Relaxed structures from a DFT study of interstitial H in amorphous In-Zn oxide (In:Zn = 2:1)

They can include metastable forms and reference structures, such as a clean host or a free molecule. Learned potentials proposed many of the starting structures, and made any amorphous part.

A periodic cell (HIn48O96Zn24, charge +1), relaxed in r2SCAN:
169
Lattice="12.9793 0 0 0 12.9793 0 0 0 12.9793" pbc="T T T"
H 7.764 4.438 0.069
O 10.573 5.167 0.052
In 7.412 1.56 0.237
Zn 10.325 3.26 0.383
In 12.547 10.984 0.446
O 0.371 1.753 0.474
In 4.269 7.63 0.53
O 4.738 5.622 0.646
In 10.303 8.64 0.563
O 10.928 12.471 0.554
O 2.171 7.004 0.666
Zn 7.716 6.843 0.773
O 12.065 7.269 0.759
Zn 7.116 9.936 0.778
O 8.971 10.424 0.766
O 5.32 1.344 0.901
O 8.432 3.221 0.956
O 6.308 8.175 1.012
In 2.673 4.897 1.087
O 3.991 9.665 1.117
Zn 1.899 0.551 1.262
O 7.764 0.12 1.725
In 5.675 12.357 1.805
Zn 0.676 7.385 1.93
O 11.435 9.862 1.867
O 0.766 12.007 1.895
In 0.277 3.162 1.978
O 9.313 7.376 1.953
In 2.313 10.507 2.004
O 11.179 3.697 2.161
In 10.879 5.91 2.187
In 9.71 11.936 2.247
O 3.502 12.431 2.211
O 2.137 2.059 2.502
O 0.996 5.103 2.509
O 7.271 5.727 2.502
In 4.238 2.035 2.737
O 3.881 4.103 2.749
Zn 8.327 4.102 2.702
O 6.455 10.589 2.678
In 5.273 5.593 2.831
O 3.977 7.266 2.928
In 5.091 9.061 2.923
O 1.17 8.986 3.026
O 9.865 0.874 3.373
O 12.164 7.071 3.479
Zn 12.836 12.768 3.481
O 5.667 0.694 3.595
O 12.707 1.797 3.601
In 12.056 9.342 3.743
In 7.739 0.917 3.838
O 9.617 5.385 3.936
In 8.352 7.104 3.911
O 11.413 11.56 3.921
In 10.8 2.607 4.021
O 3.523 10.188 3.971
O 8.574 11.749 4.044
Zn 3.214 12.352 4.116
Zn 2.594 8.192 4.247
O 8.171 2.989 4.256
O 6.479 8.183 4.288
In 0.415 5.666 4.471
In 7.469 10.123 4.551
O 9.19 8.901 4.688
In 1.431 2.096 4.809
O 3.589 2.084 4.821
O 1.333 12.89 4.804
O 5.589 4.909 4.863
O 11.891 4.217 5.021
In 10.118 12.489 5.312
O 1.665 4.231 5.388
Zn 7.418 4.33 5.478
In 3.761 4.101 5.55
O 1.422 7.185 5.607
O 3.963 8.189 5.792
O 12.011 9.258 5.784
O 10.727 1.481 5.922
O 7.69 6.28 5.889
In 5.63 6.89 5.947
O 8.075 0.556 6.009
In 10.339 5.123 6.012
O 3.583 12.305 6.015
In 4.069 10.253 6.101
O 6.254 10.659 6.178
Zn 4.258 1.18 6.386
In 10.102 9.107 6.554
Zn 0.521 8.612 6.742
In 1.493 12.152 6.777
O 9.914 11.197 6.947
O 0.829 2.205 6.969
O 8.788 3.999 6.972
O 4.126 5.644 6.981
O 10.171 6.972 6.952
Zn 2.825 7.068 7.003
O 1.899 10.075 6.995
Zn 6.798 12.497 6.997
In 9.099 1.957 7.221
Zn 0.712 4.242 7.211
Zn 12.108 1.395 7.28
O 3.606 2.872 7.323
O 12.607 12.524 7.625
Zn 8.11 7.056 7.654
O 5.373 0.61 7.803
O 11.85 4.701 7.832
O 6.069 7.597 7.892
O 8.508 9.085 8.061
In 6.431 9.675 8.202
O 4.383 10.377 8.245
O 0.125 7.714 8.451
O 6.23 3.803 8.598
O 2.309 12.951 8.624
O 10.818 1.894 8.678
In 2.136 2.09 8.695
In 4.145 4.393 8.743
O 1.915 4.834 8.694
In 11.314 6.612 8.665
In 9.118 11.292 8.83
O 7.061 11.611 8.765
O 8.061 1.296 8.9
Zn 8.001 4.448 8.868
O 2.976 7.757 8.878
In 2.469 9.784 9.072
In 4.266 12.312 9.132
In 6.099 1.898 9.398
Zn 1.439 6.539 9.43
O 8.523 6.322 9.46
O 10.574 8.362 9.606
In 12.559 12.273 9.631
In 11.611 3.52 9.725
In 4.899 7.541 9.846
O 0.601 10.41 9.76
O 3.814 2.451 9.997
O 0.534 2.467 10.081
O 10.478 12.368 10.086
O 9.296 3.729 10.171
In 8.508 8.429 10.312
O 6.406 8.884 10.259
In 9.471 1.499 10.406
O 4.667 5.583 10.402
In 12.344 8.921 10.418
O 11.501 5.497 10.49
O 5.46 0.189 10.617
O 8.499 10.536 10.741
O 3.335 11.03 10.658
Zn 6.92 11.876 11.049
O 0.665 7.371 11.112
In 9.344 5.526 11.342
O 6.283 2.637 11.597
O 3.834 8.394 11.58
O 0.03 12.441 11.632
Zn 1.912 11.838 11.679
O 8.341 0.292 11.771
O 10.91 2.269 11.77
In 1.551 2.623 11.898
In 4.405 1.51 11.963
In 5.379 4.492 11.993
O 11.323 9.89 12.026
In 9.756 11.534 12.035
Zn 4.502 10.229 12.079
O 9.011 7.547 12.154
Zn 1.9 8.392 12.224
O 2.56 0.628 12.318
In 12.549 5.881 12.288
Zn 11.951 0.863 12.548
O 7.446 5.215 12.49
O 3.441 3.415 12.617
O 6.003 11.252 12.755
O 0.858 4.384 12.875
O 1.473 10.181 12.903

A periodic cell (HIn48O96Zn24, charge +1), relaxed in r2SCAN:
169
Lattice="12.9793 0 0 0 12.9793 0 0 0 12.9793" pbc="T T T"
O 10.579 5.166 0.047
H 7.772 4.44 0.088
In 7.425 1.561 0.244
O 0.461 1.82 0.393
Zn 10.32 3.261 0.392
In 12.551 10.999 0.442
In 4.27 7.656 0.542
O 10.944 12.502 0.548
In 10.304 8.648 0.562
O 4.748 5.66 0.675
O 2.17 7.039 0.691
O 12.061 7.273 0.742
Zn 7.711 6.852 0.783
Zn 7.124 9.954 0.779
O 8.98 10.442 0.765
O 5.349 1.346 0.926
O 8.426 3.233 0.966
O 6.316 8.196 1.021
In 2.677 4.923 1.092
O 4.003 9.688 1.123
Zn 1.924 0.569 1.243
O 7.771 0.122 1.731
In 5.676 12.363 1.817
Zn 0.66 7.443 1.915
O 11.45 9.861 1.86
O 0.775 12.032 1.879
In 0.297 3.137 1.952
O 9.317 7.378 1.955
In 2.319 10.524 2.005
O 11.198 3.698 2.151
In 10.887 5.912 2.177
In 9.711 11.967 2.239
O 3.513 12.424 2.221
O 2.149 2.033 2.543
O 0.983 5.07 2.479
O 7.26 5.741 2.522
Zn 8.32 4.116 2.712
O 6.466 10.6 2.681
In 4.253 2.063 2.756
O 3.872 4.119 2.768
In 5.26 5.609 2.858
O 3.973 7.288 2.946
In 5.101 9.073 2.931
O 1.169 9.019 3.04
O 9.856 0.897 3.369
O 12.184 7.077 3.458
Zn 12.85 12.768 3.472
O 5.661 0.696 3.61
O 12.712 1.793 3.583
In 12.05 9.361 3.747
In 7.733 0.929 3.847
O 9.621 5.386 3.934
In 8.354 7.112 3.916
O 11.414 11.575 3.914
In 10.818 2.618 4.01
O 3.536 10.189 3.986
O 8.578 11.761 4.045
Zn 3.239 12.357 4.125
O 8.137 3.001 4.261
Zn 2.595 8.197 4.253
O 6.482 8.197 4.305
In 0.425 5.66 4.444
In 7.476 10.133 4.557
O 9.199 8.911 4.689
In 1.448 2.098 4.784
O 1.345 12.889 4.798
O 3.611 2.108 4.859
O 5.566 4.927 4.895
O 11.891 4.229 5.023
In 10.118 12.496 5.308
O 1.67 4.235 5.385
Zn 7.402 4.343 5.477
In 3.759 4.101 5.624
O 1.422 7.177 5.604
O 3.957 8.176 5.812
O 12.005 9.271 5.786
O 10.72 1.489 5.905
O 7.688 6.287 5.891
O 8.059 0.566 6.014
In 10.327 5.124 6.018
In 5.624 6.89 5.97
O 3.591 12.308 6.029
In 4.071 10.246 6.104
O 6.259 10.666 6.187
Zn 4.253 1.18 6.415
In 10.096 9.121 6.563
Zn 0.519 8.606 6.728
In 1.484 12.136 6.761
O 0.799 2.215 6.929
O 10.159 6.982 6.95
O 8.753 4.006 6.989
Zn 2.817 7.043 7.014
O 1.899 10.067 6.986
O 9.898 11.214 6.95
Zn 6.787 12.494 6.998
O 4.131 5.627 7.054
In 9.101 1.967 7.209
Zn 0.675 4.254 7.185
Zn 12.091 1.392 7.27
O 3.585 2.844 7.401
O 12.605 12.529 7.622
Zn 8.114 7.064 7.658
O 5.379 0.627 7.831
O 11.815 4.714 7.815
O 6.071 7.596 7.909
O 8.501 9.094 8.064
In 6.426 9.674 8.214
O 4.38 10.375 8.242
O 0.11 7.732 8.444
O 2.289 12.929 8.616
O 10.803 1.913 8.654
In 2.035 2.057 8.673
O 6.182 3.763 8.693
O 1.855 4.859 8.679
In 11.307 6.625 8.66
In 4.065 4.361 8.828
In 9.107 11.336 8.834
O 7.035 11.614 8.788
O 8.121 1.216 8.891
Zn 7.962 4.456 8.887
O 2.972 7.755 8.886
In 2.463 9.779 9.069
In 4.252 12.309 9.126
In 6.215 1.848 9.426
Zn 1.416 6.559 9.432
O 8.5 6.32 9.467
O 10.564 8.364 9.611
In 12.585 12.294 9.635
In 11.597 3.534 9.711
O 0.599 10.417 9.75
In 4.896 7.528 9.855
O 0.439 2.424 10.065
O 10.496 12.383 10.089
O 3.437 2.547 10.192
O 9.273 3.718 10.177
In 8.505 8.441 10.317
O 6.399 8.883 10.27
In 9.509 1.49 10.412
O 4.64 5.577 10.445
In 12.333 8.939 10.414
O 11.483 5.507 10.482
O 5.434 0.222 10.604
O 3.342 11.024 10.649
O 8.511 10.55 10.738
Zn 6.915 11.876 11.046
O 0.655 7.394 11.108
In 9.339 5.529 11.344
O 6.269 2.629 11.589
O 3.835 8.397 11.585
O 0.049 12.436 11.637
Zn 1.934 11.832 11.695
O 8.328 0.298 11.759
O 10.901 2.264 11.796
In 1.675 2.686 11.78
In 4.416 1.504 12.002
In 5.378 4.495 12.04
O 11.321 9.903 12.027
In 9.767 11.551 12.036
Zn 4.51 10.229 12.072
O 9.006 7.552 12.157
Zn 1.899 8.396 12.222
O 2.601 0.59 12.341
In 12.556 5.881 12.275
Zn 12.018 0.893 12.538
O 7.446 5.214 12.506
O 3.527 3.405 12.744
O 6.007 11.263 12.743
O 0.953 4.439 12.761
O 1.476 10.182 12.91

A periodic cell (HIn48O96Zn24, charge +1), relaxed in r2SCAN:
169
Lattice="12.9793 0 0 0 12.9793 0 0 0 12.9793" pbc="T T T"
O 10.565 5.183 0.031
H 7.785 4.442 0.081
In 7.423 1.562 0.244
O 0.477 1.816 0.381
Zn 10.325 3.276 0.382
In 12.552 10.987 0.429
In 4.265 7.641 0.539
In 10.298 8.646 0.535
O 10.947 12.496 0.531
O 4.748 5.646 0.662
O 2.163 7.029 0.684
O 12.059 7.275 0.729
O 8.972 10.443 0.727
Zn 7.71 6.85 0.77
Zn 7.122 9.936 0.781
O 5.347 1.337 0.911
O 8.43 3.232 0.957
O 6.31 8.184 1.016
In 2.671 4.913 1.079
O 3.996 9.673 1.117
Zn 1.929 0.558 1.228
O 7.77 0.111 1.72
In 5.675 12.356 1.814
In 0.294 3.122 1.946
Zn 0.654 7.445 1.906
O 9.309 7.383 1.935
O 11.43 9.862 1.852
O 0.775 12.023 1.868
In 2.313 10.511 2.001
O 11.199 3.698 2.138
In 10.884 5.916 2.161
In 9.714 11.953 2.22
O 3.515 12.416 2.217
O 2.145 2.019 2.536
O 0.975 5.057 2.465
O 7.263 5.735 2.515
In 4.247 2.053 2.74
Zn 8.333 4.121 2.7
O 6.464 10.585 2.672
O 3.865 4.11 2.76
In 5.263 5.593 2.843
O 3.972 7.27 2.932
In 5.097 9.059 2.927
O 1.151 9.012 3.038
O 9.864 0.874 3.35
O 12.177 7.072 3.451
Zn 12.85 12.753 3.463
O 5.67 0.702 3.597
O 12.704 1.778 3.572
In 7.744 0.923 3.829
In 12.016 9.348 3.752
O 9.627 5.391 3.915
In 8.363 7.11 3.913
O 11.417 11.558 3.915
In 10.805 2.603 3.994
O 3.524 10.171 3.969
O 8.581 11.748 4.033
Zn 3.234 12.349 4.117
O 8.19 2.992 4.247
Zn 2.58 8.174 4.237
O 6.485 8.176 4.292
In 0.414 5.644 4.432
In 7.486 10.111 4.536
O 9.212 8.905 4.704
In 1.44 2.083 4.775
O 3.603 2.09 4.843
O 1.343 12.874 4.793
O 5.573 4.896 4.877
O 11.883 4.206 5.005
In 10.117 12.47 5.303
O 1.666 4.222 5.37
Zn 7.409 4.319 5.459
In 3.756 4.084 5.599
O 1.407 7.159 5.598
O 3.946 8.145 5.786
O 11.975 9.287 5.802
O 10.717 1.461 5.894
O 7.685 6.259 5.874
O 8.029 0.571 6
In 10.33 5.112 6
In 5.62 6.865 5.954
O 3.6 12.292 6.016
In 4.048 10.217 6.083
O 6.232 10.639 6.133
Zn 4.242 1.174 6.406
In 10.075 9.142 6.616
Zn 0.501 8.595 6.71
In 1.487 12.123 6.757
O 0.805 2.199 6.92
O 10.176 6.964 6.923
Zn 6.716 12.459 6.893
O 8.757 3.985 6.978
O 4.129 5.598 7.036
Zn 2.815 7.021 7.007
O 1.888 10.052 6.966
O 9.834 11.251 6.99
In 9.104 1.952 7.194
Zn 0.705 4.241 7.182
Zn 12.091 1.389 7.26
O 3.575 2.832 7.384
Zn 8.11 7.031 7.634
O 12.613 12.53 7.628
O 5.386 0.633 7.809
O 11.844 4.704 7.8
O 6.036 7.562 7.898
O 8.458 9 8.01
In 6.431 9.64 8.175
O 4.37 10.333 8.212
O 0.12 7.725 8.434
O 10.801 1.941 8.635
In 11.315 6.614 8.633
O 2.326 12.9 8.602
In 2.048 2.021 8.663
O 6.215 3.683 8.659
O 1.868 4.846 8.682
O 6.928 11.597 8.714
In 4.087 4.326 8.813
In 9.005 11.677 8.825
O 8.209 1.037 8.886
Zn 7.957 4.46 8.872
O 2.973 7.738 8.878
In 2.463 9.763 9.052
In 4.304 12.264 9.097
In 6.286 1.782 9.411
O 8.503 6.302 9.446
Zn 1.421 6.547 9.425
O 10.573 8.366 9.559
In 12.601 12.297 9.639
In 11.636 3.537 9.688
O 0.609 10.415 9.743
In 4.907 7.517 9.842
O 0.446 2.388 10.048
O 10.527 12.457 10.118
O 3.43 2.538 10.187
O 9.243 3.699 10.179
In 8.528 8.498 10.255
O 6.41 8.883 10.25
In 9.54 1.536 10.445
O 4.692 5.55 10.408
In 12.333 8.936 10.384
O 11.474 5.499 10.464
O 5.455 0.2 10.596
O 3.361 11.005 10.633
O 8.503 10.633 10.653
O 0.648 7.389 11.095
Zn 6.903 11.858 11.099
In 9.33 5.547 11.32
O 6.278 2.615 11.569
O 3.838 8.371 11.577
O 0.067 12.424 11.641
Zn 1.952 11.815 11.682
O 8.333 0.32 11.756
O 10.949 2.294 11.802
In 1.682 2.681 11.763
In 4.422 1.496 11.977
In 5.387 4.482 12.03
O 11.317 9.902 12
In 9.774 11.553 12.008
O 9.003 7.584 12.108
Zn 4.502 10.207 12.069
Zn 1.898 8.382 12.209
O 2.615 0.573 12.33
In 12.55 5.878 12.261
Zn 12.032 0.885 12.534
O 7.453 5.216 12.502
O 3.533 3.396 12.734
O 0.956 4.439 12.731
O 5.992 11.246 12.758
O 1.477 10.167 12.901

A periodic cell (HIn48O96Zn24, charge +1), relaxed in HSE06:
169
Lattice="12.9793 0 0 0 12.9793 0 0 0 12.9793" pbc="T T T"
O 10.577 5.137 0.024
H 7.785 4.426 0.06
In 7.414 1.555 0.233
O 0.487 1.818 0.381
Zn 10.322 3.241 0.394
In 12.55 10.982 0.44
In 4.292 7.654 0.516
O 10.942 12.483 0.546
O 4.764 5.673 0.635
In 10.315 8.623 0.572
O 2.195 7.028 0.67
O 12.057 7.215 0.733
Zn 7.711 6.839 0.774
Zn 7.145 9.959 0.77
O 9.013 10.443 0.788
O 5.347 1.328 0.91
O 8.424 3.212 0.946
In 2.705 4.927 1.045
O 6.329 8.2 0.992
O 4.001 9.664 1.104
Zn 1.954 0.545 1.235
O 7.745 0.135 1.733
O 11.529 9.778 1.836
In 5.652 12.34 1.775
In 0.361 3.128 1.936
Zn 0.667 7.408 1.884
O 0.778 12.006 1.863
O 9.336 7.342 1.959
In 2.315 10.491 1.979
O 11.265 3.686 2.133
In 10.877 5.868 2.168
In 9.67 12.058 2.23
O 3.499 12.349 2.164
O 2.196 1.994 2.549
O 1.043 5.043 2.479
O 7.233 5.758 2.509
O 3.92 4.093 2.66
Zn 8.228 4.071 2.699
O 6.46 10.594 2.656
In 4.29 2.071 2.768
In 5.242 5.611 2.843
O 3.984 7.294 2.922
In 5.108 9.067 2.903
O 1.186 8.986 3.022
O 9.761 1.021 3.387
O 12.183 7.023 3.443
Zn 12.879 12.733 3.472
O 5.577 0.592 3.59
O 12.776 1.783 3.566
In 12.075 9.302 3.709
O 11.345 11.633 3.84
In 7.645 0.93 3.861
O 9.565 5.293 3.914
In 8.331 7.076 3.899
In 10.93 2.603 3.994
O 3.562 10.177 3.98
O 8.547 11.789 4.03
Zn 3.305 12.334 4.09
O 7.621 3.004 4.152
Zn 2.617 8.19 4.246
O 6.477 8.205 4.287
In 0.445 5.64 4.425
In 7.47 10.133 4.521
O 9.158 8.884 4.666
In 1.5 2.078 4.776
O 1.372 12.881 4.796
O 3.648 2.16 4.871
O 5.456 5.031 4.892
O 11.879 4.246 5.011
In 10.079 12.507 5.29
O 1.668 4.221 5.379
Zn 7.311 4.347 5.473
O 1.425 7.165 5.588
In 3.74 4.125 5.687
O 11.996 9.259 5.729
O 3.951 8.19 5.822
O 10.734 1.474 5.894
O 7.667 6.274 5.876
O 8.075 0.573 6.014
In 10.299 5.112 5.996
In 5.613 6.921 5.958
O 3.615 12.302 6.006
In 4.095 10.251 6.095
O 6.283 10.654 6.176
Zn 4.253 1.181 6.423
In 10.086 9.11 6.503
Zn 0.51 8.607 6.705
In 1.517 12.139 6.75
O 0.809 2.204 6.918
O 8.741 3.971 6.93
O 10.159 6.974 6.921
O 9.917 11.196 6.923
Zn 2.819 7.043 7.015
O 1.9 10.076 6.983
Zn 6.809 12.487 7.005
O 4.137 5.637 7.107
In 9.124 1.955 7.214
Zn 0.662 4.24 7.186
Zn 12.105 1.36 7.264
O 3.586 2.843 7.42
Zn 8.109 7.065 7.645
O 12.654 12.518 7.64
O 5.398 0.617 7.827
O 11.788 4.705 7.801
O 6.08 7.618 7.88
O 8.528 9.098 8.051
In 6.443 9.677 8.207
O 4.398 10.387 8.23
O 0.089 7.717 8.414
In 11.296 6.616 8.638
O 2.336 12.946 8.574
O 10.812 1.891 8.65
In 2.026 2.052 8.671
O 6.173 3.757 8.713
O 1.851 4.873 8.66
In 4.051 4.357 8.849
In 9.137 11.246 8.82
O 7.088 11.602 8.781
O 8.124 1.27 8.898
Zn 7.969 4.428 8.88
O 2.968 7.779 8.887
In 2.468 9.794 9.048
In 4.263 12.311 9.116
In 6.212 1.846 9.416
Zn 1.406 6.572 9.416
O 8.506 6.305 9.451
O 10.565 8.33 9.625
In 12.554 12.222 9.628
In 11.585 3.532 9.685
O 0.585 10.372 9.735
In 4.894 7.528 9.831
O 0.445 2.475 10.053
O 10.485 12.333 10.068
O 3.415 2.55 10.183
O 9.304 3.714 10.161
O 6.418 8.85 10.234
In 8.509 8.413 10.321
In 9.52 1.465 10.406
O 4.663 5.585 10.43
In 12.325 8.909 10.422
O 11.492 5.498 10.462
O 5.432 0.23 10.588
O 3.335 11.026 10.623
O 8.527 10.516 10.741
Zn 6.935 11.887 11.033
O 0.644 7.384 11.105
In 9.352 5.516 11.329
O 6.257 2.627 11.589
O 3.852 8.391 11.569
O 0.042 12.418 11.611
Zn 1.932 11.832 11.688
O 8.339 0.288 11.761
O 10.887 2.22 11.798
In 1.679 2.692 11.763
In 4.413 1.515 11.992
In 5.39 4.498 12.02
O 11.325 9.884 12.031
In 9.772 11.521 12.037
Zn 4.503 10.227 12.061
O 9.023 7.535 12.153
Zn 1.914 8.381 12.205
O 2.61 0.593 12.318
In 12.549 5.849 12.257
Zn 12.039 0.879 12.536
O 7.462 5.196 12.483
O 3.534 3.418 12.696
O 0.965 4.438 12.75
O 6.013 11.255 12.722
O 1.473 10.173 12.894

A periodic cell (HIn48O96Zn24, charge +1), relaxed in r2SCAN:
169
Lattice="12.9793 0 0 0 12.9793 0 0 0 12.9793" pbc="T T T"
H 7.772 4.455 0.077
O 10.551 5.199 0.054
In 7.403 1.574 0.261
Zn 10.324 3.289 0.391
O 0.376 1.753 0.486
In 4.257 7.622 0.545
In 12.541 10.981 0.451
O 4.733 5.614 0.649
In 10.291 8.649 0.553
O 10.924 12.472 0.555
O 2.158 7.001 0.676
O 8.954 10.435 0.743
Zn 7.709 6.854 0.775
O 12.057 7.282 0.766
Zn 7.106 9.926 0.802
O 5.31 1.347 0.903
O 8.431 3.236 0.963
O 6.294 8.171 1.024
In 2.661 4.896 1.094
O 3.975 9.657 1.13
Zn 1.895 0.547 1.268
O 7.755 0.119 1.736
In 5.666 12.361 1.825
Zn 0.664 7.391 1.942
O 11.405 9.874 1.878
O 0.759 12.005 1.905
In 0.268 3.16 1.989
O 9.299 7.393 1.95
In 2.298 10.5 2.019
O 11.173 3.709 2.165
In 10.871 5.926 2.188
In 9.709 11.93 2.247
O 3.496 12.432 2.226
O 2.127 2.059 2.508
O 0.981 5.106 2.517
O 7.269 5.733 2.51
In 4.226 2.036 2.74
Zn 8.337 4.121 2.707
O 6.444 10.583 2.687
O 3.868 4.105 2.758
In 5.272 5.587 2.833
O 3.969 7.257 2.93
In 5.078 9.055 2.938
O 1.142 8.987 3.045
O 9.868 0.859 3.371
O 12.147 7.077 3.496
Zn 12.828 12.763 3.492
O 5.669 0.711 3.602
O 12.694 1.792 3.608
In 7.744 0.922 3.837
In 12.009 9.339 3.772
O 9.618 5.399 3.933
In 8.358 7.112 3.926
O 11.409 11.552 3.944
In 10.78 2.601 4.024
O 3.502 10.177 3.971
O 8.57 11.745 4.05
Zn 3.2 12.354 4.127
O 8.218 2.99 4.256
Zn 2.568 8.175 4.25
O 6.477 8.168 4.291
In 0.395 5.659 4.482
In 7.474 10.107 4.545
O 9.201 8.906 4.728
In 1.415 2.092 4.82
O 3.572 2.076 4.82
O 1.324 12.886 4.819
O 5.59 4.884 4.861
O 11.876 4.202 5.022
In 10.108 12.472 5.328
O 1.653 4.226 5.392
In 3.751 4.094 5.541
Zn 7.419 4.313 5.476
O 1.399 7.177 5.624
O 3.944 8.162 5.78
O 11.971 9.293 5.825
O 10.718 1.461 5.931
O 7.682 6.257 5.887
In 5.619 6.87 5.946
O 8.035 0.574 6.009
In 10.335 5.123 6.01
O 3.587 12.297 6.019
In 4.033 10.229 6.095
O 6.213 10.638 6.13
Zn 4.238 1.185 6.392
In 10.073 9.15 6.64
Zn 0.494 8.61 6.744
In 1.493 12.152 6.794
O 10.186 6.965 6.939
Zn 6.707 12.466 6.886
O 0.834 2.195 6.983
O 8.789 3.984 6.978
O 4.122 5.621 6.982
Zn 2.819 7.05 7.015
O 1.88 10.069 6.993
O 9.829 11.26 7.021
In 9.097 1.949 7.227
Zn 0.744 4.236 7.232
Zn 12.104 1.403 7.29
O 3.591 2.87 7.32
Zn 8.104 7.032 7.642
O 12.61 12.534 7.651
O 5.375 0.629 7.793
O 11.879 4.701 7.837
O 6.026 7.566 7.896
O 8.452 8.993 8.018
In 6.428 9.642 8.172
O 4.365 10.336 8.228
O 0.128 7.716 8.463
O 6.272 3.721 8.581
O 2.35 12.926 8.628
O 10.814 1.935 8.679
In 2.154 2.058 8.707
In 4.172 4.36 8.744
O 1.93 4.832 8.716
In 11.314 6.61 8.654
O 6.916 11.599 8.69
In 8.976 11.716 8.841
O 8.159 1.078 8.915
Zn 7.998 4.47 8.866
O 2.972 7.749 8.887
In 2.462 9.777 9.073
In 4.325 12.267 9.116
In 6.162 1.837 9.405
O 8.533 6.315 9.45
Zn 1.44 6.535 9.44
O 10.578 8.379 9.564
In 11.651 3.534 9.72
In 12.563 12.278 9.655
In 4.905 7.54 9.85
O 0.606 10.416 9.776
O 3.831 2.442 9.997
O 0.546 2.448 10.084
O 10.502 12.465 10.141
O 9.258 3.721 10.192
In 8.531 8.51 10.258
O 6.414 8.891 10.252
O 4.721 5.564 10.378
In 12.339 8.922 10.405
In 9.498 1.563 10.466
O 11.486 5.5 10.492
O 5.48 0.175 10.628
O 8.476 10.649 10.665
O 3.351 11.021 10.659
O 0.652 7.373 11.12
Zn 6.9 11.872 11.149
In 9.329 5.56 11.333
O 6.291 2.632 11.595
O 3.831 8.375 11.59
Zn 1.925 11.832 11.679
O 0.042 12.439 11.654
O 8.343 0.328 11.796
O 10.959 2.315 11.794
In 1.548 2.622 11.908
In 4.404 1.513 11.955
In 5.383 4.489 11.997
O 11.313 9.898 12.015
In 9.756 11.545 12.024
O 9.002 7.596 12.116
Zn 4.481 10.214 12.097
Zn 1.891 8.387 12.23
O 2.565 0.625 12.324
In 12.537 5.887 12.295
O 7.447 5.23 12.498
Zn 11.955 0.863 12.562
O 3.437 3.418 12.618
O 5.975 11.243 12.797
O 0.846 4.386 12.877
O 1.468 10.176 12.912
